Relaxed structures from a DFT study of these cases:
- a Se vacancy with added 2 H near the interface of amorphous HfO2 on monolayer WSe2
- a Se vacancy near the interface of amorphous HfO2 on monolayer WSe2

They can include metastable forms and reference structures, such as a clean host or a free molecule. Learned potentials proposed many of the starting structures, and made any amorphous part.

A periodic cell (H10Hf50O104Se31W16, charge +1, net moment 1 μB), relaxed in r2SCAN+rVV10:
211
Lattice="13.1978 0 0 0 11.4296 0 0 0 20.1295" pbc="T T T"
Se 5.318 0.594 1.446
Se 8.685 0.578 1.465
Se 6.927 3.42 1.512
Se 10.299 3.432 1.543
Se 8.619 6.304 1.532
Se 7.005 9.147 1.486
Se 1.988 0.567 1.583
Se 11.941 0.577 1.588
Se 0.357 3.448 1.575
Se 3.636 3.42 1.561
Se 2.011 6.317 1.616
Se 5.27 6.297 1.554
Se 11.942 6.289 1.59
Se 0.372 9.158 1.601
Se 3.622 9.224 1.585
Se 10.303 9.159 1.569
W 6.996 11.078 3.068
W 5.247 2.407 3.173
W 2.008 2.478 3.242
W 8.609 2.462 3.156
W 11.911 2.483 3.246
W 3.653 5.319 3.24
W 6.954 5.332 3.176
W 10.264 5.337 3.211
W 8.619 8.217 3.198
W 5.317 8.261 3.167
W 10.262 11.067 3.227
W 3.714 11.174 3.199
W 0.359 5.34 3.263
W 2.028 8.237 3.271
W 11.922 8.193 3.256
W 0.369 11.055 3.285
H 4.939 0.839 4.191
Se 8.533 0.589 4.842
Se 6.943 3.366 4.794
Se 5.325 6.335 4.815
Se 8.59 6.291 4.847
Se 6.944 9.245 4.82
Se 2.067 0.598 4.924
Se 11.889 0.588 4.925
Se 0.352 3.437 4.919
Se 3.668 3.382 4.898
Se 10.217 3.429 4.868
Se 2.014 6.304 4.905
Se 11.889 6.282 4.921
Se 0.366 9.147 4.946
Se 10.248 9.158 4.898
Se 3.736 9.255 4.872
H 3.589 0.871 7.025
H 2.962 5.716 6.973
H 5.878 6.685 7.032
O 5.488 3.488 7.279
H 8.504 7.085 7.294
H 0.362 0.38 7.498
O 3.537 6.022 7.69
O 0.145 10.877 7.664
O 0.943 2.12 7.779
O 3.977 1.003 7.911
O 10.993 2.537 7.853
O 6.151 6.346 7.899
O 8.406 7.768 7.974
O 2.967 9.346 8.046
Hf 6.099 1.821 8.112
O 8.026 1.37 8.43
O 13.116 5.086 8.498
O 1.028 7.728 8.48
Hf 12.688 3.215 8.631
Hf 5.016 4.751 8.741
O 11.927 8.716 8.881
O 10.681 6.45 9.01
Hf 2.967 7.532 9.005
Hf 2.356 1.936 9.107
Hf 0.635 9.698 9.099
O 5.932 11.35 9.059
O 3.254 3.746 9.244
Hf 10.009 8.325 9.285
Hf 4.096 10.379 9.308
Hf 9.969 2.041 9.405
O 5.077 8.562 9.355
Hf 12.722 6.757 9.526
Hf 6.875 7.495 9.482
O 8.793 3.776 9.614
O 2.157 11.375 9.632
O 5.843 2.905 9.72
O 8.102 9.248 9.831
O 9.891 11.253 9.78
Hf 7.821 11.266 9.912
O 0.889 2.965 10.24
O 6.477 5.487 10.183
O 4.042 6.087 10.19
O 11.784 1.385 10.307
O 11.33 3.695 10.34
O 2.349 9.049 10.47
Hf 9.934 5.233 10.588
O 1.599 6.325 10.562
O 8.783 7.064 10.698
O 13.154 10.689 10.882
Hf 2.324 4.509 10.978
O 8.395 1.492 11.077
O 3.123 1.779 11.104
Hf 7.333 3.368 11.054
O 13.131 8.131 11.126
O 10.488 9.005 11.198
O 11.594 6.14 11.362
O 4.24 10.712 11.386
Hf 11.233 11.116 11.394
O 6.397 7.85 11.585
O 7.072 10.526 11.694
Hf 1.823 11.227 11.736
Hf 12.65 2.719 11.841
Hf 5.214 6.089 11.885
O 8.877 4.394 12.12
Hf 1.732 7.866 12.055
Hf 8.453 8.771 12.085
O 6.326 1.94 12.31
O 0.874 4.327 12.376
O 3.751 4.679 12.352
O 3.804 7.821 12.436
Hf 4.446 1.282 12.475
O 6.344 4.482 12.525
Hf 11.71 7.711 12.634
Hf 5.27 9.36 12.616
O 0.806 1.343 12.659
O 11.294 1.278 12.755
O 9.37 10.689 12.883
O 1.437 9.659 13.027
Hf 7.67 0.538 13.155
O 2.988 0.224 13.403
O 11.824 3.754 13.388
O 9.766 8.083 13.5
O 11.912 9.656 13.504
O 0.469 7.235 13.562
O 5.62 11.306 13.62
O 7.136 8.938 13.715
O 8.571 2.282 13.78
Hf 7.859 4.258 13.948
O 3.741 2.535 13.968
O 5.204 6.33 14.034
O 8.003 6.256 14.098
O 11.489 6.254 14.145
Hf 0.094 5.136 14.188
Hf 10.549 2.436 14.264
Hf 4.279 4.415 14.448
Hf 1.926 1.624 14.476
O 2.624 5.624 14.566
O 4.745 9.022 14.621
Hf 0.421 9.582 14.834
Hf 10.259 10.055 14.796
O 0.738 3.218 14.86
O 6.24 3.918 15.078
O 9.621 4.275 15.135
Hf 6.632 7.537 15.104
O 7.708 11.343 15.118
Hf 9.785 6.504 15.171
O 10.213 0.674 15.284
Hf 3.428 7.327 15.251
O 1.28 11.316 15.397
Hf 5.625 10.735 15.566
O 1.907 8.58 15.746
O 10.207 8.351 15.939
O 12.021 10.354 15.894
O 11.518 2.598 16.097
O 13.118 5.228 16.216
O 7.95 6.836 16.441
O 5.141 7.08 16.373
O 2.322 2.1 16.48
O 4.218 4.026 16.533
O 6.064 1.128 16.637
O 6.652 9.313 16.569
O 4.006 11.064 16.804
Hf 8.338 0.752 16.938
O 8.135 2.837 16.857
Hf 0.229 3.243 16.916
Hf 11.425 0.545 17.112
Hf 6.201 3.389 17.064
O 10.198 5.822 17.104
O 2.881 6.621 17.055
O 12.728 7.964 17.094
O 9.686 10.569 17.096
Hf 10.089 3.708 17.27
Hf 1.958 0.153 17.404
O 0.105 1.183 17.571
Hf 1.581 7.998 17.848
Hf 10.827 8.818 17.842
O 9.985 1.651 17.977
O 6.444 5.127 18.032
Hf 3.211 3.128 18.095
Hf 12.333 6.089 18.065
O 11.878 4.042 18.205
Hf 4.699 6.473 18.206
Hf 8.163 6.412 18.329
O 1.382 9.958 18.307
Hf 5.08 0.501 18.421
O 1.406 3.754 18.395
O 7.328 0.01 18.513
Hf 7.046 9.393 18.543
O 5.222 2.584 18.648
O 8.832 8.363 18.586
O 11.782 10.491 18.648
O 3.113 1.128 18.785
H 12.733 10.371 18.845
O 8.988 4.54 18.923
O 6.421 7.466 18.887
O 3.561 8.067 18.91
O 0.811 6.586 18.971
O 3.589 4.989 19.137
O 11.129 7.303 19.064
H 4.051 8.899 19.143
O 5.235 10.078 19.134
H 2.668 5.308 19.24
H 8.458 3.955 19.481

A periodic cell (H10Hf50O104Se31W16), relaxed in r2SCAN+rVV10:
211
Lattice="13.1978 0 0 0 11.4296 0 0 0 20.1295" pbc="T T T"
Se 5.247 0.667 1.527
Se 3.533 3.456 1.543
Se 6.953 3.482 1.465
Se 5.221 6.317 1.51
Se 8.605 6.364 1.522
Se 6.959 9.199 1.51
Se 1.962 0.587 1.625
Se 8.566 0.592 1.559
Se 11.878 0.61 1.622
Se 10.261 3.449 1.565
Se 0.309 3.454 1.602
Se 1.931 6.348 1.591
Se 11.89 6.33 1.583
Se 0.31 9.203 1.613
Se 3.559 9.219 1.558
Se 10.252 9.217 1.592
W 6.927 5.38 3.139
W 5.265 8.252 3.145
W 8.551 2.531 3.186
W 5.265 2.61 3.162
W 3.586 5.361 3.203
W 10.229 5.371 3.212
W 8.572 8.257 3.214
W 3.716 11.044 3.22
W 6.821 11.037 3.167
W 1.974 2.512 3.272
W 11.863 2.509 3.279
W 0.304 5.37 3.26
W 1.972 8.249 3.267
W 11.869 8.226 3.268
W 0.322 11.089 3.305
W 10.203 11.104 3.27
H 5.298 11.171 4.208
H 5.257 1.543 4.474
Se 6.931 3.504 4.815
Se 5.273 6.337 4.784
Se 8.548 6.323 4.835
Se 2.08 0.588 4.917
Se 8.433 0.623 4.857
Se 0.313 3.471 4.937
Se 3.63 3.476 4.888
Se 10.177 3.473 4.892
Se 1.965 6.322 4.898
Se 11.845 6.313 4.928
Se 3.681 9.176 4.903
Se 6.878 9.179 4.863
Se 10.199 9.189 4.923
Se 11.849 0.617 4.963
Se 0.32 9.174 4.953
H 5.799 6.725 7.033
H 2.82 5.718 7.189
O 5.48 3.446 7.279
H 8.511 7.043 7.308
H 0.401 0.378 7.518
O 3.544 6.113 7.695
O 0.157 10.882 7.698
O 0.978 2.105 7.758
O 11.017 2.516 7.827
O 6.133 6.357 7.865
O 8.43 7.73 7.985
Hf 5.996 1.774 8.166
O 2.857 9.404 8.175
O 4.063 0.983 8.256
O 8 1.387 8.48
O 13.139 5.068 8.479
O 1.07 7.698 8.539
Hf 12.729 3.192 8.612
Hf 5.013 4.75 8.713
O 11.966 8.663 8.905
O 10.716 6.407 9.031
O 6.063 11.163 8.95
Hf 2.429 1.91 9.07
O 3.2 3.815 9.128
Hf 3.014 7.549 9.118
Hf 0.678 9.68 9.103
Hf 10.041 8.273 9.302
O 5.032 8.545 9.338
Hf 4.102 10.501 9.274
Hf 9.972 2.035 9.361
Hf 6.858 7.5 9.466
O 8.806 3.762 9.609
Hf 12.77 6.714 9.558
O 5.823 2.942 9.744
O 9.906 11.228 9.718
O 8.142 9.208 9.843
O 2.126 11.415 9.778
Hf 7.847 11.236 9.886
O 0.875 2.941 10.227
O 6.51 5.514 10.154
O 4.086 6.05 10.216
O 11.787 1.35 10.283
O 11.337 3.658 10.321
Hf 9.957 5.202 10.603
O 1.652 6.263 10.602
O 2.282 9.056 10.61
O 8.82 7.037 10.72
O 13.09 10.595 10.921
Hf 7.352 3.331 11.033
Hf 2.39 4.387 10.99
O 8.413 1.458 11.106
O 3.204 2.108 11.107
O 13.143 8.046 11.192
O 10.515 8.988 11.212
O 4.292 10.78 11.346
O 11.608 6.082 11.4
Hf 11.196 11.114 11.351
O 6.411 7.854 11.571
O 7.082 10.508 11.68
Hf 12.669 2.664 11.809
Hf 1.738 11.021 11.82
Hf 5.255 6.075 11.887
O 8.901 4.346 12.127
Hf 1.738 7.763 12.131
Hf 8.467 8.749 12.063
O 6.308 1.922 12.297
Hf 4.405 1.307 12.428
O 0.906 4.255 12.379
O 3.793 4.676 12.381
O 3.839 7.815 12.441
O 6.383 4.467 12.498
Hf 5.291 9.378 12.588
O 0.787 1.26 12.652
O 11.283 1.251 12.744
Hf 11.716 7.672 12.657
O 9.387 10.674 12.872
Hf 7.657 0.529 13.123
O 1.386 9.522 13.155
O 11.812 3.723 13.345
O 2.973 0.178 13.363
O 9.757 8.054 13.497
O 0.457 7.127 13.611
O 5.62 11.305 13.61
O 7.16 8.942 13.696
O 11.919 9.55 13.659
O 8.572 2.26 13.798
Hf 7.864 4.234 13.938
O 3.703 2.489 13.99
Hf 0.066 5.066 14.134
O 7.998 6.236 14.086
O 5.237 6.31 14.051
Hf 10.552 2.415 14.247
O 11.464 6.208 14.154
Hf 4.272 4.373 14.436
Hf 1.889 1.539 14.468
O 2.668 5.616 14.574
O 4.803 9.009 14.61
O 0.714 3.144 14.838
Hf 10.236 10.049 14.781
O 6.238 3.887 15.061
O 9.626 4.272 15.137
Hf 6.649 7.539 15.076
Hf 0.346 9.411 15.051
O 7.72 11.349 15.105
Hf 9.77 6.503 15.152
O 10.237 0.665 15.292
Hf 3.501 7.306 15.25
O 1.224 11.25 15.441
Hf 5.638 10.739 15.548
O 2.071 8.614 15.776
O 10.169 8.36 15.932
O 11.938 10.314 16.031
O 11.521 2.606 16.097
O 13.169 5.197 16.157
O 7.958 6.84 16.431
O 5.199 7.108 16.395
O 2.299 2.084 16.482
O 4.224 3.994 16.531
O 6.076 1.143 16.623
O 6.689 9.341 16.567
O 12.901 8.021 16.818
O 4.02 11.073 16.798
Hf 8.318 0.788 16.924
O 8.138 2.872 16.854
Hf 0.255 3.227 16.898
Hf 11.411 0.587 17.135
Hf 6.2 3.394 17.058
O 10.219 5.851 17.094
O 2.955 6.59 17.065
O 9.619 10.61 17.152
Hf 10.107 3.735 17.255
Hf 1.953 0.15 17.409
O 0.095 1.194 17.6
Hf 1.692 8.015 17.827
Hf 10.822 8.916 17.788
Hf 12.385 6.133 17.903
O 9.974 1.696 17.984
O 6.459 5.136 18.035
Hf 3.219 3.118 18.094
O 11.911 4.107 18.164
Hf 4.747 6.478 18.218
Hf 8.178 6.43 18.314
O 1.396 9.956 18.319
Hf 5.092 0.5 18.41
O 1.424 3.77 18.379
O 7.318 0.055 18.518
Hf 7.104 9.429 18.519
O 5.238 2.578 18.649
O 8.885 8.368 18.588
O 11.735 10.561 18.709
O 3.126 1.124 18.787
O 9.018 4.574 18.918
O 0.82 6.619 18.875
O 11.301 7.431 18.938
O 6.471 7.499 18.889
O 3.622 8.093 18.906
H 12.673 10.443 18.947
O 3.626 4.982 19.128
H 4.135 8.925 19.118
O 5.276 10.079 19.133
H 2.704 5.298 19.219
H 8.493 3.986 19.478

A periodic cell (H10Hf50O104Se31W16, charge -4), relaxed in r2SCAN+rVV10:
211
Lattice="13.1978 0 0 0 11.4296 0 0 0 20.1295" pbc="T T T"
Se 5.215 0.636 1.331
Se 6.93 3.525 1.369
Se 6.944 9.186 1.419
Se 1.817 0.609 1.503
Se 8.515 0.622 1.508
Se 3.547 3.376 1.544
Se 0.254 3.498 1.526
Se 10.244 3.483 1.496
Se 5.177 6.331 1.479
Se 8.556 6.373 1.485
Se 10.211 9.227 1.549
Se 11.816 0.635 1.582
Se 1.917 6.348 1.558
Se 11.854 6.349 1.552
Se 0.272 9.205 1.568
Se 3.536 9.283 1.562
W 5.418 2.461 3.044
W 8.522 2.614 3.106
W 3.562 5.338 3.148
W 6.878 5.369 3.098
W 5.298 8.289 3.096
W 6.729 11.018 3.06
W 3.562 11.308 3.11
W 1.82 2.454 3.195
W 11.828 2.553 3.226
W 0.277 5.381 3.224
W 10.192 5.379 3.171
W 11.829 8.245 3.227
W 1.933 8.259 3.215
W 8.521 8.281 3.164
W 10.15 11.119 3.209
W 0.267 11.1 3.251
H 5.234 0.676 3.917
Se 8.35 0.652 4.749
Se 3.65 3.323 4.706
Se 5.223 6.352 4.722
Se 6.908 3.466 4.793
Se 10.138 3.489 4.844
Se 8.498 6.341 4.791
Se 6.836 9.245 4.849
Se 3.665 9.332 4.77
Se 1.973 0.617 4.915
Se 11.783 0.643 4.9
Se 0.266 3.492 4.906
Se 1.963 6.325 4.851
Se 11.806 6.332 4.882
Se 0.293 9.183 4.902
Se 10.148 9.215 4.872
H 4.841 3.325 6.484
H 5.83 6.798 6.865
H 2.885 6.018 6.956
O 5.363 3.435 7.302
H 8.517 7.178 7.271
H 0.377 0.389 7.505
O 3.478 6.238 7.695
O 6.125 6.492 7.739
O 1.012 2.109 7.771
O 11.032 2.556 7.823
O 0.1 10.921 7.758
O 8.465 7.802 8.011
O 2.775 9.462 8.239
O 4.098 0.994 8.36
Hf 6.053 1.676 8.431
O 8.074 1.415 8.539
O 13.15 5.08 8.503
Hf 12.755 3.196 8.598
O 1.013 7.729 8.553
Hf 5.002 4.949 8.697
O 6.132 10.994 8.755
O 11.935 8.665 8.963
Hf 2.45 1.953 9.092
O 3.208 3.858 9.088
O 10.716 6.371 9.095
Hf 2.929 7.583 9.145
Hf 0.638 9.707 9.131
O 4.926 8.547 9.338
Hf 4.117 10.529 9.265
Hf 10.016 2.032 9.357
Hf 6.779 7.703 9.372
Hf 10.035 8.229 9.388
O 5.914 3.386 9.633
Hf 12.76 6.698 9.601
O 8.839 3.741 9.679
O 9.896 11.267 9.74
O 2.139 0.036 9.845
O 8.174 9.216 9.941
O 6.442 5.872 10.041
Hf 7.799 11.295 9.956
O 11.875 1.354 10.199
O 0.924 2.974 10.221
O 4.01 6.014 10.231
O 11.388 3.663 10.331
O 1.633 6.286 10.608
Hf 9.964 5.161 10.703
O 2.236 9.078 10.656
O 8.944 7.026 10.889
Hf 7.348 3.079 10.986
Hf 2.482 4.407 10.974
O 13.069 10.593 10.953
O 3.291 2.227 11.122
O 13.137 8.048 11.237
O 8.549 1.379 11.276
O 10.547 9.028 11.281
O 4.355 10.754 11.329
Hf 11.178 11.161 11.323
O 11.658 6.052 11.448
O 6.42 7.947 11.571
Hf 12.72 2.686 11.774
Hf 5.323 6.114 11.843
O 7.099 10.52 11.759
Hf 1.724 10.986 11.843
Hf 8.493 8.766 12.108
O 9.065 4.13 12.213
Hf 1.744 7.756 12.164
O 6.563 4.575 12.298
Hf 4.506 1.292 12.354
O 0.982 4.263 12.37
O 3.902 4.675 12.37
O 3.847 7.824 12.456
O 0.809 1.257 12.643
O 11.291 1.323 12.634
O 6.39 2.058 12.606
Hf 5.322 9.396 12.617
Hf 11.726 7.664 12.693
O 9.418 10.647 12.953
Hf 7.707 0.521 13.216
O 1.419 9.501 13.191
O 3.027 0.199 13.29
O 11.877 3.734 13.329
O 0.469 7.123 13.635
O 9.783 8.063 13.581
O 5.638 11.297 13.648
O 7.204 8.93 13.749
O 11.985 9.482 13.769
Hf 7.873 4.164 13.865
O 8.635 2.189 14.006
O 3.737 2.48 13.962
O 5.287 6.299 14.016
Hf 0.117 5.056 14.11
O 8.023 6.176 14.102
Hf 10.618 2.412 14.215
O 11.483 6.19 14.18
Hf 1.933 1.525 14.443
Hf 4.254 4.365 14.415
O 2.66 5.637 14.502
O 4.848 8.996 14.625
O 0.75 3.116 14.81
Hf 10.29 9.967 14.825
O 6.215 3.877 15.004
O 10.613 0.562 15.099
Hf 6.681 7.503 15.081
Hf 0.392 9.322 15.131
O 9.634 4.267 15.159
Hf 9.782 6.459 15.181
Hf 3.546 7.308 15.206
O 7.725 11.369 15.183
O 1.229 11.251 15.415
Hf 5.646 10.72 15.592
O 2.238 8.688 15.761
O 10.216 8.29 16.031
O 11.523 2.613 16.084
O 0.004 5.135 16.118
O 11.992 10.142 16.226
O 5.217 7.07 16.375
O 2.311 2.074 16.467
O 4.196 4.01 16.523
O 7.973 6.827 16.454
O 13.174 7.821 16.613
O 6.673 9.323 16.618
O 6.06 1.143 16.671
O 4.016 11.084 16.79
O 8.103 2.878 16.891
Hf 0.259 3.197 16.875
Hf 11.435 0.57 17.046
Hf 8.251 0.796 17.018
Hf 6.163 3.371 17.01
O 2.97 6.536 16.995
O 9.591 10.659 16.966
O 10.218 5.834 17.131
Hf 10.102 3.731 17.243
Hf 1.953 0.116 17.377
O 0.093 1.165 17.572
Hf 12.422 6.15 17.805
Hf 1.74 7.958 17.79
O 9.968 1.665 17.905
Hf 10.634 8.995 17.89
O 6.454 5.102 18.001
Hf 3.196 3.106 18.103
O 11.921 4.116 18.116
Hf 4.724 6.405 18.188
O 1.408 9.901 18.23
Hf 8.133 6.384 18.342
O 1.396 3.733 18.373
Hf 5.054 0.51 18.475
O 7.288 0.012 18.574
O 5.208 2.596 18.624
O 8.822 8.37 18.63
Hf 6.983 9.384 18.616
O 3.095 1.112 18.774
O 0.832 6.569 18.827
O 11.433 7.54 18.828
O 11.486 10.686 18.777
O 8.999 4.548 18.907
O 6.427 7.435 18.873
O 3.624 8.004 18.889
O 3.588 4.958 19.115
O 5.167 10.041 19.08
H 4.092 8.841 19.159
H 2.683 5.281 19.297
H 12.318 10.616 19.265
H 8.499 3.974 19.509

A periodic cell (H10Hf50O104Se31W16, charge -3, net moment 1 μB), relaxed in r2SCAN+rVV10:
211
Lattice="13.1978 0 0 0 11.4296 0 0 0 20.1295" pbc="T T T"
Se 5.223 0.625 1.38
Se 8.645 0.635 1.419
Se 6.917 3.488 1.444
Se 8.568 6.383 1.391
Se 1.853 0.624 1.524
Se 0.288 3.498 1.547
Se 10.254 3.493 1.523
Se 5.212 6.308 1.53
Se 3.54 9.229 1.544
Se 6.94 9.228 1.476
Se 11.866 0.638 1.586
Se 3.561 3.411 1.568
Se 11.865 6.326 1.58
Se 1.926 6.365 1.552
Se 0.291 9.199 1.575
Se 10.236 9.212 1.554
W 6.943 11.227 3.024
W 5.31 2.411 3.119
W 8.575 2.498 3.118
W 7.008 5.411 3.117
W 8.554 8.212 3.149
W 5.242 8.296 3.124
W 3.565 11.195 3.127
W 1.876 2.476 3.218
W 11.862 2.551 3.231
W 0.331 5.383 3.241
W 3.525 5.373 3.183
W 10.115 5.426 3.175
W 11.854 8.243 3.231
W 1.951 8.258 3.237
W 10.178 11.132 3.204
W 0.296 11.096 3.259
H 4.76 0.76 4.087
Se 5.277 6.34 4.739
Se 6.876 9.33 4.739
Se 8.454 0.662 4.841
Se 3.635 3.386 4.77
Se 6.926 3.433 4.769
Se 10.155 3.5 4.83
Se 3.665 9.296 4.828
Se 1.988 0.612 4.909
Se 11.816 0.64 4.899
Se 0.285 3.488 4.917
Se 11.807 6.316 4.872
Se 1.961 6.352 4.911
Se 8.518 6.371 4.889
Se 0.298 9.184 4.914
Se 10.163 9.202 4.857
H 4.875 3.407 6.461
H 3.026 5.988 6.943
H 5.94 6.653 6.964
O 5.363 3.435 7.306
H 8.53 7.192 7.253
H 0.432 0.375 7.476
O 3.556 6.168 7.738
O 0.17 10.905 7.736
O 1.047 2.106 7.775
O 11.056 2.536 7.822
O 6.202 6.357 7.855
O 8.466 7.796 8.013
Hf 6.1 1.623 8.238
O 2.856 9.417 8.233
O 4.132 0.962 8.377
O 8.101 1.356 8.495
O 13.165 5.067 8.53
Hf 12.778 3.182 8.592
O 1.067 7.713 8.558
Hf 5.034 4.848 8.793
O 6.16 10.997 8.772
O 11.981 8.681 8.951
Hf 2.472 1.909 9.106
O 10.744 6.41 9.066
Hf 2.994 7.551 9.146
Hf 0.695 9.698 9.118
O 3.237 3.817 9.157
Hf 10.021 2.023 9.345
Hf 10.065 8.275 9.344
Hf 4.162 10.483 9.281
O 5.029 8.517 9.381
Hf 6.876 7.562 9.458
O 5.958 3.183 9.634
O 8.857 3.745 9.626
Hf 12.79 6.714 9.588
O 9.923 11.213 9.732
O 2.149 11.417 9.829
O 8.182 9.21 9.926
Hf 7.855 11.242 9.91
O 11.86 1.328 10.213
O 0.916 2.938 10.229
O 6.504 5.679 10.179
O 11.375 3.643 10.331
O 4.064 6.029 10.25
Hf 9.983 5.191 10.625
O 1.657 6.264 10.616
O 2.278 9.051 10.658
O 8.878 7.037 10.774
O 13.093 10.572 10.945
Hf 7.403 3.246 11.031
Hf 2.431 4.388 10.996
O 3.25 2.15 11.138
O 8.491 1.436 11.157
O 13.156 8.028 11.234
O 10.55 8.994 11.266
O 4.357 10.775 11.345
Hf 11.208 11.131 11.33
O 11.634 6.058 11.436
O 6.445 7.893 11.618
O 7.092 10.519 11.716
Hf 12.696 2.664 11.779
Hf 1.732 10.974 11.848
Hf 5.297 6.098 11.912
O 8.932 4.32 12.142
Hf 8.494 8.76 12.104
Hf 1.757 7.742 12.169
O 6.33 1.906 12.309
Hf 4.424 1.288 12.437
O 0.936 4.236 12.38
O 3.839 4.677 12.389
O 6.432 4.469 12.455
O 3.867 7.814 12.476
O 0.79 1.233 12.646
O 11.269 1.3 12.644
Hf 5.331 9.393 12.625
Hf 11.734 7.657 12.691
O 9.397 10.656 12.916
Hf 7.681 0.517 13.174
O 1.407 9.48 13.187
O 11.817 3.724 13.316
O 2.986 0.157 13.357
O 0.462 7.088 13.619
O 9.782 8.067 13.564
O 11.975 9.494 13.749
O 5.628 11.304 13.653
O 8.595 2.254 13.829
O 7.21 8.967 13.752
Hf 7.866 4.233 13.936
O 3.706 2.473 13.998
Hf 0.066 5.041 14.117
O 8.005 6.232 14.126
O 5.279 6.298 14.069
Hf 10.58 2.406 14.218
O 11.46 6.191 14.181
Hf 4.261 4.364 14.438
Hf 1.883 1.513 14.47
O 2.674 5.627 14.534
O 4.856 9.004 14.634
O 0.685 3.094 14.81
Hf 10.281 9.976 14.818
O 6.225 3.851 15.04
O 10.525 0.578 15.108
Hf 6.673 7.562 15.131
Hf 0.376 9.328 15.137
O 7.695 0.018 15.162
O 9.62 4.268 15.152
Hf 9.773 6.485 15.202
Hf 3.542 7.307 15.233
O 1.193 11.25 15.44
Hf 5.623 10.75 15.609
O 2.221 8.687 15.76
O 10.199 8.309 16.028
O 11.49 2.607 16.089
O 13.177 5.133 16.12
O 11.963 10.167 16.198
O 5.208 7.109 16.413
O 2.273 2.086 16.477
O 4.198 4 16.53
O 7.963 6.853 16.486
O 13.151 7.833 16.612
O 6.67 9.372 16.638
O 6.039 1.144 16.707
O 3.987 11.1 16.802
O 8.095 2.867 16.862
Hf 0.232 3.196 16.89
Hf 8.229 0.789 17.039
O 2.96 6.537 17.015
O 9.562 10.658 16.963
Hf 11.403 0.576 17.053
Hf 6.159 3.377 17.055
O 10.212 5.83 17.126
Hf 10.086 3.73 17.26
Hf 1.927 0.125 17.401
O 0.061 1.169 17.587
Hf 12.404 6.151 17.814
Hf 1.721 7.965 17.795
O 9.942 1.664 17.926
Hf 10.598 8.999 17.907
O 6.437 5.117 18.025
Hf 3.175 3.119 18.11
O 11.902 4.112 18.127
Hf 4.705 6.425 18.22
O 1.386 9.906 18.239
O 1.376 3.751 18.374
Hf 8.109 6.394 18.389
Hf 5.027 0.524 18.5
O 7.266 0.027 18.613
O 8.795 8.396 18.645
O 5.185 2.607 18.652
Hf 6.958 9.402 18.663
O 3.068 1.131 18.787
O 0.812 6.579 18.83
O 11.401 7.535 18.824
O 11.453 10.69 18.773
O 8.973 4.537 18.904
O 6.404 7.454 18.896
O 3.599 8.026 18.893
O 3.572 4.962 19.129
O 5.133 10.055 19.099
H 4.069 8.867 19.151
H 2.668 5.288 19.313
H 12.257 10.645 19.307
H 8.517 3.973 19.549
